Relaxed surfaces of PtGaS (P21/c)

Miller indices refer to the conventional cell with roughly a = 5.9 Å, b = 6.0 Å, c = 5.9 Å, beta = 102.0°. A slab's termination, or an adsorbate's site, needn't be the most stable one. Unless it was free, the lattice is the bulk crystal's, which may come from another functional.

A (001) slab (8 Ga, 8 Pt and 8 S atoms), relaxed in r2SCAN with the first 12 atoms held:
24
Lattice="6.042 0 0 0 6.0872 0 0 0 24.1449" pbc="T T F"
Ga 5.945 3.85 9.957
S 2.727 5.35 10.285
Pt 5 0.014 10.408
Pt 2.129 3.058 10.89
S 4.402 2.306 11.013
Ga 1.184 0.806 11.341
Ga 4.858 5.281 12.804
S 1.64 3.781 13.131
Pt 3.913 3.03 13.255
Pt 1.042 6.073 13.737
S 3.315 0.737 13.86
Ga 0.097 2.237 14.188
S 3.759 3.748 7.236
Ga 0.886 5.24 7.603
Pt 5.984 3.024 7.682
S 5.312 0.795 7.87
Pt 3.133 5.983 8.129
Ga 2.306 2.261 8.372
Ga 3.736 3.827 15.773
Pt 2.909 0.104 16.016
S 0.73 5.292 16.275
Ga 5.156 0.847 16.542
Pt 0.058 3.063 16.463
S 2.283 2.339 16.909
